Computed properties of RaSrCdSb2 (Cmc21)

The starting structure is a guess, made by putting other elements into another crystal's structure, with its cell estimated from like compounds, by learned potentials and a fit to DFT's volumes.

HSE06: hybrid DFT (our DFT code), gave the structure
r2SCAN: meta-GGA DFT (our DFT code), relaxed for itself
PET-MAD-S 1.6: machine-learned potential, relaxed for itself

Computing times, on virtual CPUs of a shared AMD EPYC server
Method | k-points | One run
HSE06 (our DFT code) | 5×3×5 | 1.7 min on 8 CPUs
HSE06 (VASP) | 3×2×3 | not given
r2SCAN (our DFT code) | 5×3×5 | 2.2 min on 1 CPU
LAK (VASP) | 5×3×5 | not given
SCAN+rVV10 (VASP) | 5×3×5 | not given
HISS (our DFT code) | 3×2×3 | 2.5 min on 2 CPUs
PET-MAD-S 1.6 | n/a | under 1 s on 1 CPU
One run is the wall time to compute the 10-atom cell from scratch, at fixed geometry with those k-points, plus any analysis of its bands, orbitals and charges, which differs between methods. Semilocal runs correct the energies, forces and stresses of HSE06 (VASP) and HISS (our DFT code) for a coarse k-mesh, and a single run's time leaves them out.

Spin-orbit coupling is left out of the properties listed below, though the crystal holds Ra and Sb.

The crystal is orthorhombic (Cmc21). Its primitive cell in extended XYZ format, in Å:
10
Lattice="4.8873 0 0 0 0 7.8797 2.4436 -9.5472 0" pbc="T T T"
Sr 2.444 -9.115 6.264
Sr 4.887 -0.432 2.324
Cd 2.444 -1.738 4.993
Cd 4.887 -7.809 1.053
Sb 2.444 -6.429 0.29
Sb 4.887 -3.118 4.229
Sb 2.444 -1.137 0.07
Sb 4.887 -8.41 4.01
Ra 2.444 -5.705 3.86
Ra 4.887 -3.842 7.799

Ra has 5 Sb at 3.58 to 3.65 Å.

Property | HSE06 | r2SCAN | PET-MAD-S 1.6
Band gap (eV) | 0.98 | 0.81 | n/a
Formation energy (eV/atom) | −0.982 | −1.039 | −1.016
Volume per atom (Å³) | 36.77 | 36.92 | 36.86
Bulk modulus (GPa) | n/a | n/a | 33
Harmonic-mean electron mass (m_e) | n/a | 0.281 | n/a
Harmonic-mean hole mass (m_e) | n/a | 0.27 | n/a

In HSE06 the gap is nearly direct; the valence edge is mainly Sb p. SCAN+rVV10 in the program VASP disagrees on the harmonic-mean electron mass, giving 0.109 m_e. PBEsol in our DFT code disagrees on the band gap, giving 0.41 eV.

At 0 K, PBEsol in our DFT code finds no imaginary vibration at the zone centre.